Relaxed structures: Fm-3m Ir(110) on Cc Cu2SiSe3(010)

4 cells of Ir(110) on 1 of Cu2SiSe3(010), with [1-11] along [100]; the film is strained by +1.5% and −0.4% in the plane and −0.2% along its normal. The learned potential PET-MAD placed the film on the substrate, for up to three pairs of terminations. DFT then relaxed up to 6 Å on each side of the interface, with the rest of the substrate held and the rest of the film rigid, and the same atoms of each slab alone.

The interface (Cu16Ir36Se24Si8), relaxed in r2SCAN+rVV10:
84
Lattice="6.6531 0 0 2.1079 6.3166 0 0 0 48" pbc="T T F"
Se 4.475 5.409 6.921
Se 6.721 2.44 7.079
Si 4.844 3.396 7.775
Cu 0.564 0.263 7.926
Cu 5.365 6.154 9.02
Se 3.399 2.298 9.073
Cu 1.105 3.074 9.166
Se 7.728 5.5 9.292
Cu 4.363 3.161 11.081
Se 4.387 5.552 11.135
Si 2.21 6.156 11.109
Se 6.661 2.242 11.189
Se 7.708 5.404 13.033
Se 3.349 2.386 13.102
Si 1.179 3.006 13.104
Cu 5.435 6.314 13.128
Se 6.693 2.358 14.942
Cu 2.163 6.3 14.977
Cu 4.435 3.141 15.092
Se 4.42 5.517 15.127
Cu 1.054 3.156 16.94
Se 3.327 2.246 17.036
Se 7.73 5.544 16.966
Si 5.559 6.164 16.965
Se 6.676 2.386 18.945
Si 4.506 3.006 18.947
Se 4.381 5.404 18.876
Cu 2.108 6.314 18.971
Se 3.366 2.358 20.785
Cu 5.489 6.3 20.819
Cu 1.109 3.141 20.935
Se 7.747 5.517 20.97
Cu 4.381 3.156 22.783
Se 4.403 5.544 22.809
Si 2.233 6.164 22.808
Se 6.654 2.246 22.878
Se 3.335 2.313 24.714
Se 7.694 5.395 24.699
Si 1.181 2.989 24.808
Cu 5.399 6.251 24.875
Cu 0.266 0.029 26.422
Cu 4.547 3.318 26.436
Se 6.749 2.404 26.689
Se 4.498 5.567 26.996
Se 3.529 2.36 28.449
Se 7.825 5.636 28.44
Cu 1.297 3.24 28.808
Si 4.515 5.566 29.391
Ir 2.394 1.526 30.418
Ir 4.503 3.265 30.426
Ir 6.668 4.834 30.413
Ir 2.332 6.282 30.423
Ir 6.781 2.402 31.652
Ir 4.62 0.844 31.788
Ir 2.308 3.975 31.794
Ir 4.511 5.563 31.849
Ir 0.17 0.039 33.092
Ir 2.361 1.623 33.082
Ir 4.554 3.191 33.093
Ir 6.749 4.769 33.079
Ir 6.783 2.404 34.441
Ir 4.593 0.825 34.467
Ir 2.32 3.984 34.47
Ir 4.51 5.562 34.504
Ir 0.172 0.036 35.818
Ir 2.362 1.616 35.818
Ir 4.553 3.195 35.818
Ir 6.743 4.774 35.818
Ir 4.594 0.825 37.134
Ir 6.784 2.404 37.134
Ir 2.321 3.983 37.134
Ir 4.511 5.562 37.134
Ir 0.174 0.035 38.507
Ir 2.365 1.614 38.507
Ir 4.555 3.193 38.507
Ir 6.745 4.772 38.507
Ir 4.599 0.824 39.909
Ir 6.789 2.403 39.909
Ir 2.326 3.982 39.909
Ir 4.517 5.562 39.909
Ir 0.176 0.032 41.089
Ir 2.366 1.611 41.089
Ir 4.557 3.19 41.089
Ir 6.747 4.769 41.089

The strained slab of Fm-3m Ir(110) alone (Ir36), relaxed in r2SCAN+rVV10:
36
Lattice="6.6531 0 0 2.1079 6.3166 0 0 0 24" pbc="T T F"
Ir 0.168 0.037 6.734
Ir 2.358 1.616 6.734
Ir 4.549 3.195 6.734
Ir 6.739 4.774 6.734
Ir 4.589 0.826 7.915
Ir 6.779 2.405 7.915
Ir 2.316 3.984 7.915
Ir 4.507 5.563 7.916
Ir 0.167 0.037 9.316
Ir 2.358 1.616 9.316
Ir 4.548 3.195 9.316
Ir 6.738 4.774 9.316
Ir 4.589 0.827 10.669
Ir 6.779 2.406 10.669
Ir 2.316 3.985 10.669
Ir 4.507 5.564 10.669
Ir 0.167 0.037 12.006
Ir 2.357 1.617 12.006
Ir 4.548 3.196 12.006
Ir 6.738 4.775 12.006
Ir 4.589 0.826 13.323
Ir 6.779 2.405 13.323
Ir 2.316 3.984 13.323
Ir 4.506 5.563 13.323
Ir 0.169 0.036 14.695
Ir 2.36 1.615 14.695
Ir 4.55 3.194 14.695
Ir 6.74 4.773 14.695
Ir 4.594 0.825 16.097
Ir 6.784 2.404 16.097
Ir 2.321 3.984 16.097
Ir 4.512 5.563 16.097
Ir 0.171 0.033 17.277
Ir 2.361 1.612 17.277
Ir 4.552 3.191 17.277
Ir 6.742 4.77 17.277
